Relaxed structures from a DFT study of these cases, among others:
- the reaction ZrI3* + F* + HI(g) → ZrI4* + HF(g) at a top Zr atom (originally bonded to 6 F) on β-ZrF4(100)
- the reaction ZrI4* → Zr vacancy + ZrI4(g) at a top Zr atom (originally bonded to 6 F) on β-ZrF4(100)
- the reaction Zr* + 4 F* → Zr vacancy + ZrF4(g) at a top Zr atom (originally bonded to 6 F) on β-ZrF4(100)
- the reaction Zr* + 4 F* + 4 HI(g) → Zr vacancy + ZrI4(g) + 4 HF(g) at a top Zr atom (originally bonded to 6 F) on β-ZrF4(100)
- the etch reaction ZrF4(s) + 4 HI(g) → ZrI4(g) + 4 HF(g) of bulk ZrF4 (C2/c)
- the reaction ZrI3* + F* + SiI4(g) → ZrI4* + SiFI3(g) at a top Zr atom (originally bonded to 6 F) on β-ZrF4(100)
- the reaction Zr* + 4 F* + 4 SiI4(g) → Zr vacancy + ZrI4(g) + 4 SiFI3(g) at a top Zr atom (originally bonded to 6 F) on β-ZrF4(100)
- a top Zr atom (originally bonded to 6 F) carrying 3 I (the surface has 3 F fewer) on β-ZrF4(100)

They can include metastable forms and reference structures, such as a clean host or a free molecule. Learned potentials proposed many of the starting structures, and made any amorphous part.

A slab (F124I4Zr32), relaxed in r2SCAN+rVV10 with the first 54 atoms held:
160
Lattice="12.5928 0 0 3.1541 12.1914 0 0 0 32.5" pbc="T T F"
F 8.293 0.229 6.013
F 3.203 1.425 6
F 3.574 6.325 6.014
F 11.076 7.521 6
F 10.513 4.226 6.604
F 6.764 6.041 6.618
F 5.794 10.322 6.604
F 14.638 12.137 6.618
F 1.495 4.386 6.896
F 9.369 10.482 6.896
F 5.878 0.895 7.079
F 13.751 6.991 7.079
F 4.005 3.724 7.285
F 11.879 9.819 7.285
Zr 4.113 1.719 7.613
Zr 2.83 5.574 7.57
Zr 11.987 7.815 7.613
Zr 10.704 11.67 7.57
F 10.845 2.102 8.087
F 6.126 8.197 8.088
F 8.74 5.354 8.188
F 4.021 11.45 8.188
F 11.486 5.972 8.32
F 6.767 12.068 8.32
F 4.787 5.819 8.4
F 12.66 11.915 8.4
Zr 11.532 0.152 8.48
Zr 10.416 4.125 8.471
Zr 6.812 6.248 8.48
Zr 5.697 10.221 8.471
F 7.436 0.999 9.049
F 2.662 2.151 9
F 2.717 7.094 9.049
F 10.536 8.247 9.001
F 0.376 1.393 9.327
F 5.309 2.244 9.284
F 8.855 3.015 9.265
F 12.305 3.808 9.312
F 6.688 4.335 9.289
F 8.249 7.488 9.327
F 13.182 8.34 9.285
F 4.135 9.111 9.265
F 7.586 9.904 9.312
F 14.561 10.431 9.289
F 2.225 4.56 9.396
F 10.1 10.656 9.396
F 10.72 0.757 10.428
Zr 7.088 2.545 10.386
Zr 1.327 2.974 10.4
F 10.132 5.055 10.414
F 6.001 6.853 10.428
Zr 2.369 8.641 10.386
Zr 9.201 9.069 10.4
F 5.413 11.15 10.414
F 1.829 1.192 11.428
F 3.131 3.333 11.443
F 14.106 7.063 11.445
F 6.196 0.965 11.456
F 8.633 1.634 11.501
F 12.267 2.456 11.539
F 8.031 4.042 11.471
F 9.723 7.296 11.458
F 3.928 7.733 11.505
F 10.951 9.466 11.519
F 13.48 9.62 11.523
F 3.306 10.135 11.477
F 8.69 10.767 11.513
F 5.627 3.461 11.57
F 13.41 4.621 11.577
F 7.578 8.555 11.577
Zr 9.395 5.392 12.33
F 7.517 6.192 12.341
Zr 4.662 11.475 12.348
F 12.2 0.084 12.367
Zr 10.612 1.468 12.354
F 10.285 3.49 12.375
Zr 5.874 7.555 12.386
F 5.586 9.573 12.368
F 11.392 5.694 12.745
F 5.127 5.676 12.803
F 6.685 11.764 12.766
F 12.952 11.806 12.791
F 2.727 5.238 13.052
F 12.492 7.897 13.067
Zr 8.683 12.074 13.146
F 4.585 1.778 13.237
Zr 4.26 3.812 13.151
Zr 13.407 6.011 13.191
Zr 12.211 9.916 13.171
F 10.571 11.26 13.217
F 1.526 0.659 13.891
F 6.911 1.277 13.946
F 2.556 2.904 13.907
F 8.396 10.079 13.923
F 9.321 1.827 14.012
F 11.809 1.929 14.014
F 8.645 4.328 14.045
F 9.402 6.72 13.998
F 4.608 7.908 14.038
F 14.102 9.722 14.035
F 6.198 3.651 14.076
F 13.082 4.191 14.144
F 2.142 7.319 14.098
F 7.111 7.885 14.082
F 10.62 8.911 14.083
F 3.986 10.41 14.053
F 4.929 0.091 15.124
Zr 0.949 2.262 15.13
Zr 7.805 2.73 15.079
F 4.062 4.55 15.121
F 12.571 6.418 15.092
Zr 8.877 8.411 15.075
Zr 3.1 8.887 15.241
F 12.105 10.708 15.204
F 2.821 1.52 15.972
F 0.381 0.789 16.175
F 8.225 0.889 16.165
F 6.094 2.214 16.236
F 7.441 9.262 16.238
F 9.768 10.038 16.161
F 9.425 3.124 16.342
F 3.418 7.009 16.295
F 10.442 7.64 16.292
F 13.856 8.349 16.287
F 12.01 3.103 16.415
F 1.822 3.755 16.382
F 7.273 4.329 16.368
F 8.124 6.867 16.376
F 2.726 10.33 16.408
F 4.885 9.068 16.481
Zr 4.501 1.156 17.007
Zr 3.237 5.095 17.04
Zr 11.192 11.228 17.022
F 11.312 5.412 17.142
Zr 12.323 7.266 17.052
F 5.297 5.618 17.187
F 6.473 11.571 17.213
F 9.336 12.122 17.339
F 4.113 3.193 17.409
F 13.952 5.978 17.359
F 11.887 9.353 17.478
Zr 7.195 5.717 17.84
F 13.02 11.828 17.768
Zr 6.259 9.686 17.94
Zr 10.764 3.59 17.954
F 9.02 4.88 18.237
F 6.592 7.623 18.358
F 9.623 2.08 18.777
F 4.371 1.075 18.886
F 3.346 5.242 18.911
F 12.184 7.21 18.929
F 7.922 9.88 18.856
I 12.787 1.574 19.211
F 5.01 9.993 19.32
F 6.709 5.058 19.533
F 11.226 4.398 19.59
Zr 10.327 0.241 19.805
I 10.743 11.428 19.936
I 14.545 10.029 20.376
I 9.964 1.367 22.24

A slab (F124I4Zr32), relaxed in r2SCAN+rVV10 with the first 54 atoms held:
160
Lattice="12.5928 0 0 3.1541 12.1914 0 0 0 32.5" pbc="T T F"
F 8.293 0.229 6.013
F 3.203 1.425 6
F 3.574 6.325 6.014
F 11.076 7.521 6
F 10.513 4.226 6.604
F 6.764 6.041 6.618
F 5.794 10.322 6.604
F 14.638 12.137 6.618
F 1.495 4.386 6.896
F 9.369 10.482 6.896
F 5.878 0.895 7.079
F 13.751 6.991 7.079
F 4.005 3.724 7.285
F 11.879 9.819 7.285
Zr 4.113 1.719 7.613
Zr 2.83 5.574 7.57
Zr 11.987 7.815 7.613
Zr 10.704 11.67 7.57
F 10.845 2.102 8.087
F 6.126 8.197 8.088
F 8.74 5.354 8.188
F 4.021 11.45 8.188
F 11.486 5.972 8.32
F 6.767 12.068 8.32
F 4.787 5.819 8.4
F 12.66 11.915 8.4
Zr 11.532 0.152 8.48
Zr 10.416 4.125 8.471
Zr 6.812 6.248 8.48
Zr 5.697 10.221 8.471
F 7.436 0.999 9.049
F 2.662 2.151 9
F 2.717 7.094 9.049
F 10.536 8.247 9.001
F 0.376 1.393 9.327
F 5.309 2.244 9.284
F 8.855 3.015 9.265
F 12.305 3.808 9.312
F 6.688 4.335 9.289
F 8.249 7.488 9.327
F 13.182 8.34 9.285
F 4.135 9.111 9.265
F 7.586 9.904 9.312
F 14.561 10.431 9.289
F 2.225 4.56 9.396
F 10.1 10.656 9.396
F 10.72 0.757 10.428
Zr 7.088 2.545 10.386
Zr 1.327 2.974 10.4
F 10.132 5.055 10.414
F 6.001 6.853 10.428
Zr 2.369 8.641 10.386
Zr 9.201 9.069 10.4
F 5.413 11.15 10.414
F 1.828 1.192 11.429
F 3.133 3.333 11.44
F 14.11 7.061 11.443
F 6.194 0.965 11.457
F 8.632 1.634 11.501
F 12.267 2.456 11.538
F 8.031 4.042 11.471
F 9.723 7.296 11.457
F 3.929 7.734 11.505
F 10.949 9.467 11.522
F 13.48 9.622 11.522
F 3.306 10.136 11.476
F 8.69 10.768 11.512
F 5.628 3.459 11.571
F 13.41 4.618 11.58
F 7.578 8.555 11.577
Zr 9.395 5.392 12.33
F 7.518 6.193 12.342
Zr 4.662 11.474 12.348
F 12.199 0.083 12.368
Zr 10.612 1.468 12.354
F 10.284 3.489 12.374
Zr 5.874 7.555 12.386
F 5.587 9.573 12.369
F 11.391 5.691 12.744
F 5.128 5.675 12.804
F 6.686 11.763 12.768
F 12.951 11.806 12.792
F 2.728 5.24 13.05
F 12.491 7.897 13.052
Zr 8.684 12.074 13.147
F 4.584 1.778 13.244
Zr 4.259 3.812 13.15
Zr 13.406 6.012 13.19
Zr 12.212 9.915 13.172
F 10.571 11.258 13.221
F 1.525 0.655 13.892
F 6.914 1.278 13.942
F 2.546 2.906 13.895
F 8.402 10.073 13.918
F 9.324 1.827 14.013
F 11.813 1.932 14.013
F 8.645 4.33 14.046
F 9.405 6.724 13.997
F 4.606 7.906 14.037
F 14.099 9.717 14.036
F 6.198 3.654 14.075
F 2.139 7.316 14.103
F 7.109 7.887 14.082
F 10.632 8.908 14.098
F 3.983 10.408 14.051
F 13.085 4.204 14.158
F 4.937 0.083 15.124
Zr 0.951 2.261 15.13
Zr 7.805 2.732 15.078
F 4.058 4.544 15.121
F 12.555 6.436 15.085
Zr 8.878 8.411 15.076
Zr 3.101 8.885 15.243
F 12.109 10.715 15.206
F 2.835 1.522 15.956
F 0.396 0.789 16.182
F 8.225 0.893 16.167
F 6.091 2.212 16.23
F 7.444 9.263 16.241
F 9.769 10.043 16.16
F 9.425 3.129 16.339
F 3.422 7.007 16.296
F 10.429 7.642 16.31
F 13.86 8.349 16.293
F 12.009 3.098 16.414
F 1.823 3.743 16.39
F 7.27 4.325 16.371
F 8.113 6.864 16.367
F 2.727 10.332 16.406
F 4.886 9.068 16.478
Zr 4.502 1.155 17.006
Zr 3.234 5.091 17.041
Zr 12.32 7.268 17.049
Zr 11.194 11.231 17.021
F 11.315 5.412 17.137
F 5.293 5.615 17.194
F 6.469 11.571 17.206
F 13.948 5.973 17.342
F 9.338 12.126 17.343
F 4.114 3.192 17.412
F 11.888 9.354 17.476
Zr 7.194 5.717 17.84
F 13.019 11.832 17.772
Zr 6.258 9.688 17.939
Zr 10.764 3.592 17.953
F 9.021 4.887 18.233
F 6.593 7.624 18.358
F 9.619 2.085 18.775
F 4.363 1.072 18.885
F 3.332 5.238 18.912
F 12.193 7.208 18.926
F 7.915 9.887 18.862
I 12.782 1.582 19.215
F 5 10.001 19.309
F 6.712 5.056 19.533
F 11.224 4.405 19.586
Zr 10.322 0.248 19.81
I 10.742 11.425 19.938
I 14.547 10.043 20.395
I 9.948 1.387 22.238

A slab (F124I4Zr32), relaxed in r2SCAN+rVV10 with the first 54 atoms held:
160
Lattice="12.5928 0 0 3.1541 12.1914 0 0 0 32.5" pbc="T T F"
F 8.293 0.229 6.013
F 3.203 1.425 6
F 3.574 6.325 6.014
F 11.076 7.521 6
F 10.513 4.226 6.604
F 6.764 6.041 6.618
F 5.794 10.322 6.604
F 14.638 12.137 6.618
F 1.495 4.386 6.896
F 9.369 10.482 6.896
F 5.878 0.895 7.079
F 13.751 6.991 7.079
F 4.005 3.724 7.285
F 11.879 9.819 7.285
Zr 4.113 1.719 7.613
Zr 2.83 5.574 7.57
Zr 11.987 7.815 7.613
Zr 10.704 11.67 7.57
F 10.845 2.102 8.087
F 6.126 8.197 8.088
F 8.74 5.354 8.188
F 4.021 11.45 8.188
F 11.486 5.972 8.32
F 6.767 12.068 8.32
F 4.787 5.819 8.4
F 12.66 11.915 8.4
Zr 11.532 0.152 8.48
Zr 10.416 4.125 8.471
Zr 6.812 6.248 8.48
Zr 5.697 10.221 8.471
F 7.436 0.999 9.049
F 2.662 2.151 9
F 2.717 7.094 9.049
F 10.536 8.247 9.001
F 0.376 1.393 9.327
F 5.309 2.244 9.284
F 8.855 3.015 9.265
F 12.305 3.808 9.312
F 6.688 4.335 9.289
F 8.249 7.488 9.327
F 13.182 8.34 9.285
F 4.135 9.111 9.265
F 7.586 9.904 9.312
F 14.561 10.431 9.289
F 2.225 4.56 9.396
F 10.1 10.656 9.396
F 10.72 0.757 10.428
Zr 7.088 2.545 10.386
Zr 1.327 2.974 10.4
F 10.132 5.055 10.414
F 6.001 6.853 10.428
Zr 2.369 8.641 10.386
Zr 9.201 9.069 10.4
F 5.413 11.15 10.414
F 1.829 1.193 11.43
F 3.135 3.334 11.437
F 14.112 7.059 11.441
F 6.192 0.966 11.457
F 8.632 1.633 11.501
F 12.266 2.455 11.537
F 8.031 4.042 11.471
F 9.724 7.296 11.457
F 3.93 7.735 11.506
F 10.947 9.467 11.523
F 13.481 9.623 11.521
F 3.306 10.137 11.475
F 8.69 10.768 11.511
F 5.628 3.459 11.572
F 13.411 4.616 11.583
F 7.578 8.555 11.576
Zr 9.395 5.392 12.33
F 7.518 6.193 12.341
Zr 4.662 11.473 12.348
F 12.199 0.084 12.368
Zr 10.612 1.468 12.354
F 10.284 3.488 12.372
Zr 5.874 7.555 12.387
F 5.587 9.574 12.37
F 11.391 5.689 12.745
F 5.128 5.675 12.805
F 6.687 11.763 12.769
F 12.951 11.805 12.792
F 12.488 7.896 13.042
Zr 4.257 3.812 13.149
F 2.729 5.242 13.05
Zr 8.685 12.074 13.146
F 4.583 1.779 13.249
Zr 13.406 6.014 13.19
Zr 12.212 9.915 13.172
F 10.571 11.258 13.221
F 1.524 0.65 13.894
F 6.916 1.282 13.937
F 2.537 2.906 13.884
F 8.406 10.069 13.915
F 9.327 1.828 14.013
F 11.817 1.934 14.013
F 8.647 4.331 14.045
F 9.405 6.726 13.997
F 4.605 7.906 14.038
F 14.094 9.715 14.039
F 3.98 10.405 14.05
F 6.199 3.656 14.074
F 2.136 7.318 14.103
F 7.109 7.886 14.081
F 10.639 8.907 14.105
F 13.086 4.213 14.168
F 4.946 0.079 15.124
Zr 0.953 2.261 15.13
Zr 7.804 2.733 15.077
F 4.054 4.534 15.122
F 12.547 6.45 15.082
Zr 8.878 8.412 15.077
Zr 3.101 8.884 15.245
F 12.108 10.72 15.207
F 2.848 1.525 15.941
F 0.412 0.791 16.19
F 8.223 0.895 16.166
F 6.09 2.214 16.228
F 7.438 9.267 16.234
F 9.766 10.045 16.163
F 9.424 3.13 16.339
F 3.423 7.001 16.292
F 10.423 7.641 16.317
F 13.866 8.348 16.3
F 12.007 3.094 16.412
F 1.824 3.734 16.397
F 7.27 4.326 16.371
F 8.108 6.867 16.366
F 2.726 10.337 16.401
F 4.881 9.065 16.485
Zr 4.504 1.155 17.006
Zr 3.233 5.088 17.042
Zr 12.319 7.269 17.047
Zr 11.194 11.232 17.02
F 11.315 5.41 17.133
F 5.292 5.61 17.196
F 6.47 11.573 17.201
F 13.945 5.969 17.334
F 9.341 12.129 17.347
F 4.115 3.19 17.418
F 11.889 9.355 17.473
Zr 7.193 5.719 17.839
F 13.019 11.834 17.771
Zr 6.26 9.69 17.937
Zr 10.764 3.593 17.951
F 9.021 4.889 18.23
F 6.588 7.626 18.356
F 9.619 2.086 18.775
F 7.924 9.882 18.85
F 4.358 1.068 18.884
F 3.327 5.241 18.913
F 12.196 7.206 18.925
I 12.781 1.585 19.219
F 5.014 10.012 19.315
F 6.714 5.064 19.536
F 11.223 4.407 19.584
Zr 10.321 0.25 19.81
I 10.745 11.419 19.94
I 14.554 10.046 20.389
I 9.949 1.384 22.239

A slab (F124I4Zr32), relaxed in r2SCAN+rVV10 with the first 54 atoms held:
160
Lattice="12.5928 0 0 3.1541 12.1914 0 0 0 32.5" pbc="T T F"
F 8.293 0.229 6.013
F 3.203 1.425 6
F 3.574 6.325 6.014
F 11.076 7.521 6
F 10.513 4.226 6.604
F 6.764 6.041 6.618
F 5.794 10.322 6.604
F 14.638 12.137 6.618
F 1.495 4.386 6.896
F 9.369 10.482 6.896
F 5.878 0.895 7.079
F 13.751 6.991 7.079
F 4.005 3.724 7.285
F 11.879 9.819 7.285
Zr 4.113 1.719 7.613
Zr 2.83 5.574 7.57
Zr 11.987 7.815 7.613
Zr 10.704 11.67 7.57
F 10.845 2.102 8.087
F 6.126 8.197 8.088
F 8.74 5.354 8.188
F 4.021 11.45 8.188
F 11.486 5.972 8.32
F 6.767 12.068 8.32
F 4.787 5.819 8.4
F 12.66 11.915 8.4
Zr 11.532 0.152 8.48
Zr 10.416 4.125 8.471
Zr 6.812 6.248 8.48
Zr 5.697 10.221 8.471
F 7.436 0.999 9.049
F 2.662 2.151 9
F 2.717 7.094 9.049
F 10.536 8.247 9.001
F 0.376 1.393 9.327
F 5.309 2.244 9.284
F 8.855 3.015 9.265
F 12.305 3.808 9.312
F 6.688 4.335 9.289
F 8.249 7.488 9.327
F 13.182 8.34 9.285
F 4.135 9.111 9.265
F 7.586 9.904 9.312
F 14.561 10.431 9.289
F 2.225 4.56 9.396
F 10.1 10.656 9.396
F 10.72 0.757 10.428
Zr 7.088 2.545 10.386
Zr 1.327 2.974 10.4
F 10.132 5.055 10.414
F 6.001 6.853 10.428
Zr 2.369 8.641 10.386
Zr 9.201 9.069 10.4
F 5.413 11.15 10.414
F 6.183 0.961 11.449
F 1.828 1.194 11.446
F 3.159 3.333 11.405
F 14.124 7.056 11.434
F 8.635 1.634 11.499
F 12.264 2.452 11.541
F 8.034 4.046 11.461
F 9.734 7.3 11.452
F 3.931 7.735 11.496
F 10.937 9.485 11.528
F 13.477 9.64 11.505
F 3.307 10.139 11.471
F 8.692 10.772 11.516
F 5.645 3.442 11.603
F 13.411 4.597 11.603
F 7.578 8.557 11.57
Zr 9.395 5.394 12.323
F 7.524 6.201 12.331
F 12.198 0.082 12.376
Zr 10.618 1.468 12.365
F 10.284 3.488 12.381
Zr 5.867 7.551 12.382
F 5.588 9.573 12.369
Zr 4.663 11.469 12.356
F 11.392 5.669 12.738
F 5.139 5.662 12.8
F 6.688 11.758 12.809
F 12.948 11.805 12.799
F 2.736 5.265 13.011
F 12.468 7.894 12.96
Zr 4.239 3.812 13.145
Zr 8.693 12.082 13.147
Zr 13.399 6.021 13.189
Zr 12.21 9.906 13.154
F 4.567 1.774 13.28
F 10.571 11.256 13.259
F 2.458 2.922 13.78
F 1.51 0.616 13.933
F 6.939 1.33 13.878
F 8.405 10.046 13.897
F 9.345 1.843 14.007
F 11.858 1.926 14.045
F 8.606 4.35 14.028
F 9.423 6.738 13.978
F 4.577 7.889 14.015
F 14.071 9.683 14.026
F 3.953 10.384 14.028
F 6.151 3.668 14.143
F 2.114 7.303 14.132
F 7.091 7.889 14.068
F 10.677 8.907 14.162
F 13.12 4.29 14.267
F 12.47 6.557 15.024
Zr 7.8 2.749 15.076
F 3.985 4.529 15.108
Zr 8.859 8.398 15.067
F 5.127 0.044 15.163
Zr 1.003 2.263 15.151
Zr 3.088 8.873 15.249
F 12.137 10.738 15.216
F 3.085 1.608 15.738
F 8.293 0.869 16.11
F 9.694 10.082 16.147
F 6.176 2.141 16.282
F 9.451 3.148 16.264
F 8.067 6.823 16.264
F 3.424 7.008 16.315
F 13.838 8.367 16.33
F 7.439 9.212 16.267
F 2.688 10.371 16.347
F 0.764 0.85 16.382
F 12.041 3.031 16.435
F 10.371 7.688 16.391
F 4.867 9.087 16.401
F 1.876 3.657 16.473
F 7.288 4.284 16.452
Zr 11.14 11.236 16.934
Zr 4.518 1.136 17.023
F 11.349 5.387 17.017
Zr 12.295 7.247 17.03
F 6.478 11.535 16.979
Zr 3.252 5.077 17.062
F 5.302 5.615 17.21
F 13.936 5.947 17.247
F 4.203 3.193 17.431
F 11.855 9.441 17.52
F 9.366 12.096 17.56
Zr 7.223 5.757 17.848
Zr 10.734 3.592 17.928
Zr 6.199 9.742 17.902
F 9.122 5.121 18.18
F 6.609 7.683 18.309
F 11.911 11.998 18.573
F 3.883 0.995 18.789
F 9.155 2.633 18.855
F 3.303 5.248 18.928
F 12.186 7.203 18.903
F 7.771 10.047 18.929
I 11.807 1.044 19.022
F 4.779 10.003 19.114
F 11.535 4.384 19.43
F 6.8 5.167 19.577
Zr 9.22 1.123 20.462
I 6.522 1.514 20.642
I 12.776 10.908 21.651
I 10.064 2.835 22.358
